Relaxed structures from a DFT study of the aqueous equilibrium [Fe(H2O)6]³⁺ + C5HF6O2⁻ ⇌ [Fe(C5HF6O2)(H2O)4]²⁺ + 2 H2O; ligand, in any protonation state: hexafluoroacetylacetonate

They can include metastable forms and fragments. Learned potentials proposed many of the starting structures.

A dissolved species (5 C, 6 F, 1 Fe, 9 H and 6 O atoms, charge +2, sextet), relaxed in B3LYP-D4 in a continuum of water:
27
pbc="F F F"
Fe 0.363 0.412 -1.142
F -0.143 0.775 4.178
C 0.353 1.318 3.063
F 1.678 1.464 3.223
F -0.18 2.542 2.922
C 0.066 0.471 1.805
O 0.484 1.009 0.738
C -0.586 -0.757 1.92
C -0.829 -1.525 0.775
C -1.515 -2.903 0.901
F -2.611 -2.942 0.128
F -0.681 -3.867 0.478
F -1.879 -3.189 2.155
O -0.533 -1.224 -0.412
H -0.896 -1.12 2.896
O 1.344 2.045 -1.91
O -1.395 1.47 -1.319
O 2.197 -0.515 -1.031
O 0.055 -0.39 -3.005
H 0.851 2.703 -2.43
H 2.214 1.931 -2.333
H -1.592 2.139 -0.639
H -1.626 1.863 -2.18
H 2.675 -0.462 -0.184
H 2.851 -0.358 -1.735
H -0.601 -1.103 -3.102
H -0.064 0.214 -3.76

A dissolved species (5 C, 6 F, 1 Fe, 11 H and 7 O atoms, charge +2, sextet), relaxed in B3LYP-D4 in a continuum of water:
30
pbc="F F F"
Fe -0.34 0.87 -0.554
F 2.941 0.111 2.604
C 2.864 -0.905 1.728
F 3.105 -2.041 2.391
F 3.842 -0.736 0.822
C 1.491 -0.896 1.026
O 1.26 0.187 0.413
C 0.663 -2.012 1.099
C -0.562 -2.006 0.417
C -1.467 -3.26 0.453
F -0.981 -4.228 1.237
F -2.688 -2.932 0.904
F -1.609 -3.759 -0.786
O -1.041 -1.067 -0.263
H 0.974 -2.89 1.659
O -1.672 0.96 1.12
O 0.133 2.7 0.591
O 1.208 1.758 -1.781
O -0.483 -0.065 -2.495
O -1.787 2.098 -1.425
H -2.476 0.416 1.07
H -1.95 1.859 1.365
H 0.315 3.475 0.034
H 0.922 2.589 1.149
H 0.886 2.425 -2.413
H 1.91 2.198 -1.272
H -0.485 0.517 -3.274
H -1.251 -0.653 -2.593
H -2.105 2.855 -0.903
H -1.617 2.43 -2.324

A dissolved species (5 C, 6 F, 1 Fe, 9 H and 6 O atoms, charge +2, sextet), relaxed in B3LYP-D4 in a continuum of water:
27
pbc="F F F"
Fe 1.027 0.726 -0.083
F -3.223 1.222 1.848
C -3.222 0.728 0.598
F -3.472 1.742 -0.244
F -4.222 -0.153 0.5
C -1.846 0.104 0.284
O -0.906 0.952 0.268
C -1.735 -1.269 0.064
C -0.482 -1.833 -0.203
C -0.354 -3.354 -0.44
F 0.162 -3.584 -1.657
F -1.525 -3.992 -0.356
F 0.48 -3.887 0.467
O 0.619 -1.223 -0.284
H -2.618 -1.9 0.105
O 2.973 0.227 -0.482
O 1.469 2.722 0.117
O 0.722 1.088 -2.086
O 1.378 0.544 1.94
H 3.269 -0.685 -0.312
H 2.185 0.939 2.316
H 1.398 1.583 -2.582
H 1.751 3.24 -0.658
H 0.645 0.767 2.541
H -0.144 1.44 -2.354
H 1.985 3.033 0.88
H 3.685 0.822 -0.187

A dissolved species (5 C, 6 F, 1 Fe, 9 H and 6 O atoms, charge +2, sextet), relaxed in B3LYP-D4 in a continuum of water:
27
pbc="F F F"
Fe 1.025 0.727 -0.054
F -3.29 1.269 1.722
C -3.241 0.718 0.498
F -3.467 1.69 -0.399
F -4.231 -0.174 0.404
C -1.85 0.095 0.255
O -0.913 0.945 0.264
C -1.727 -1.281 0.057
C -0.465 -1.841 -0.172
C -0.327 -3.362 -0.403
F -1.49 -4.011 -0.294
F 0.53 -3.886 0.486
F 0.167 -3.589 -1.631
O 0.635 -1.228 -0.227
H -2.609 -1.915 0.077
O 2.977 0.237 -0.434
O 1.452 2.73 0.117
O 0.732 1.058 -2.065
O 1.36 0.584 1.974
H 3.283 -0.667 -0.243
H 0.622 0.811 2.566
H -0.128 1.423 -2.339
H 1.731 3.239 -0.664
H 2.161 0.99 2.349
H 1.416 1.533 -2.569
H 1.962 3.057 0.878
H 3.683 0.847 -0.155

A dissolved species (5 C, 6 F, 1 Fe, 9 H and 6 O atoms, charge +2, sextet), relaxed in B3LYP-D4 in a continuum of water:
27
pbc="F F F"
Fe -0.392 -1.037 0.6
F 3.821 0.585 -0.477
C 2.924 0.781 -1.454
F 3.104 -0.181 -2.375
F 3.184 1.959 -2.029
C 1.491 0.698 -0.887
O 1.252 -0.391 -0.288
C 0.605 1.759 -1.075
C -0.705 1.668 -0.591
C -1.687 2.841 -0.811
F -2.153 3.275 0.371
F -1.122 3.876 -1.44
F -2.737 2.43 -1.54
O -1.216 0.697 0.03
H 0.929 2.65 -1.605
O 0.399 -2.839 1.2
O -2.195 -1.451 1.485
O 0.292 -0.256 2.383
O -0.998 -1.99 -1.118
H 0.055 -3.667 0.822
H 0.56 -2.996 2.147
H -2.22 -2.1 2.21
H -2.781 -0.715 1.737
H 1.23 -0.002 2.432
H 0.084 -0.731 3.207
H -0.386 -1.966 -1.876
H -1.337 -2.9 -1.057

A dissolved species (5 C, 6 F, 1 Fe, 11 H and 7 O atoms, charge +2, sextet), relaxed in B3LYP-D4 in a continuum of water:
30
pbc="F F F"
Fe 1.046 1.092 -0.463
F -0.658 -1.435 -2.665
C -1.76 -1.099 -1.966
F -2.31 -0.034 -2.573
F -2.625 -2.116 -2.058
C -1.381 -0.75 -0.513
O -0.679 0.319 -0.42
C -1.819 -1.556 0.509
C -1.543 -1.33 1.902
C -2.266 -2.318 2.87
F -1.912 -3.591 2.607
F -3.603 -2.233 2.736
F -1.963 -2.061 4.143
O -0.834 -0.475 2.422
H -2.445 -2.408 0.251
O 1.942 -0.789 -0.562
O 1.113 1.164 -2.526
O 1.088 1.102 1.556
O 2.995 1.849 -0.506
O 0.364 3.047 -0.46
H 2.497 -1.047 0.195
H 2.465 -0.972 -1.362
H 0.27 1.24 -3.005
H 1.737 1.783 -2.943
H 1.92 0.943 2.032
H 0.381 0.505 1.931
H 3.708 1.272 -0.179
H 3.135 2.721 -0.099
H 0.628 3.614 -1.206
H 0.51 3.564 0.352

A dissolved species (5 C, 6 F, 1 Fe, 9 H and 6 O atoms, charge +2, sextet), relaxed in B3LYP-D4 in a continuum of water:
27
pbc="F F F"
Fe -0.659 -0.85 -0.667
F 0.009 3.801 1.89
C -0.865 2.944 1.352
F -1.48 3.559 0.332
F -1.795 2.659 2.28
C -0.196 1.642 0.862
O -0.984 0.883 0.223
C 1.145 1.395 1.153
C 1.742 0.197 0.739
C 3.203 -0.103 1.149
F 3.851 -0.729 0.162
F 3.884 1.005 1.462
F 3.209 -0.911 2.225
O 1.2 -0.725 0.074
H 1.722 2.122 1.719
O -1.308 -1.892 0.984
O -0.056 -2.606 -1.539
O -0.174 0.167 -2.392
O -2.567 -1.033 -1.409
H -1.697 -1.374 1.712
H -1.882 -2.666 0.85
H 0.896 -2.758 -1.681
H -0.519 -2.917 -2.337
H -0.405 -0.228 -3.251
H -0.41 1.11 -2.439
H -2.72 -0.942 -2.366
H -3.144 -1.747 -1.087

A dissolved species (5 C, 6 F, 1 Fe, 11 H and 7 O atoms, charge +2, sextet), relaxed in B3LYP-D4 in a continuum of water:
30
pbc="F F F"
Fe 1.01 1.146 -0.464
F -0.718 -1.339 -2.687
C -1.814 -1.047 -1.953
F -2.407 0.011 -2.531
F -2.647 -2.088 -2.042
C -1.406 -0.711 -0.505
O -0.713 0.365 -0.415
C -1.818 -1.533 0.514
C -1.524 -1.324 1.905
C -2.231 -2.326 2.871
F -1.875 -3.593 2.589
F -3.57 -2.245 2.753
F -1.914 -2.082 4.143
O -0.809 -0.474 2.428
H -2.441 -2.387 0.255
O 1.909 -0.734 -0.591
O 1.06 1.265 -2.525
O 1.083 1.123 1.552
O 2.956 1.919 -0.509
O 0.326 3.097 -0.435
H 2.416 -1.022 0.188
H 2.481 -0.884 -1.364
H 0.58 0.593 -3.039
H 1.922 1.393 -2.956
H 1.925 0.965 2.012
H 0.386 0.515 1.931
H 3.095 2.78 -0.078
H 3.673 1.337 -0.204
H 0.54 3.657 -1.201
H 0.523 3.621 0.361

A dissolved species with 12 outer waters (5 C, 6 F, 1 Fe, 33 H and 18 O atoms, charge +2, sextet), relaxed in B3LYP-D4 in a continuum of water:
63
pbc="F F F"
Fe -0.219 -0.464 -0.718
F -4.512 -1.276 1.139
C -4.41 -1.495 -0.183
F -4.875 -0.402 -0.812
F -5.21 -2.521 -0.494
C -2.934 -1.74 -0.567
O -2.195 -0.746 -0.343
C -2.554 -2.978 -1.094
C -1.22 -3.214 -1.443
C -0.809 -4.6 -1.987
F -1.836 -5.45 -2.102
F 0.101 -5.159 -1.168
F -0.24 -4.472 -3.197
O -0.253 -2.412 -1.368
H -3.295 -3.76 -1.226
O 1.68 -0.541 -1.305
O -0.088 1.48 -0.095
O -0.895 0.243 -2.522
O 0.081 -1.018 1.204
H 2.183 -1.409 -1.181
H -0.626 -0.675 1.833
H -1.639 0.902 -2.385
H -0.048 2.202 -0.79
H 0.973 -0.852 1.637
H -0.204 0.711 -3.06
H 0.607 1.688 0.598
H 2.303 0.201 -1.052
O 3.419 1.29 -0.503
H 3.767 1.967 -1.102
H 2.962 1.764 0.231
O 0.979 1.672 -3.854
H 1.889 1.361 -3.718
H 0.888 1.799 -4.812
O -1.856 -0.058 2.737
H -1.539 0.344 3.559
H -2.226 0.689 2.206
O 2.364 -0.53 2.425
H 3.188 -0.766 1.938
H 2.422 -0.935 3.325
O -2.996 4.458 2.115
H -2.792 5.19 1.512
H -2.442 4.625 2.894
O 4.503 -0.937 0.734
H 4.339 -0.094 0.252
H 5.435 -0.926 0.998
O 3.122 -2.677 -0.869
H 3.73 -2.216 -0.242
H 2.644 -3.329 -0.333
O -2.638 1.952 0.983
H -1.714 1.889 0.664
H -2.722 2.849 1.38
O 1.85 1.974 1.619
H 2.05 1.134 2.108
H 1.813 2.689 2.272
O -0.113 3.354 -1.964
H 0.368 2.939 -2.716
H 0.326 4.2 -1.789
O -2.694 2.156 -1.977
H -1.978 2.822 -2
H -2.889 2.059 -1.022
O 2.478 -1.678 4.905
H 2.497 -1.04 5.637
H 1.7 -2.23 5.086
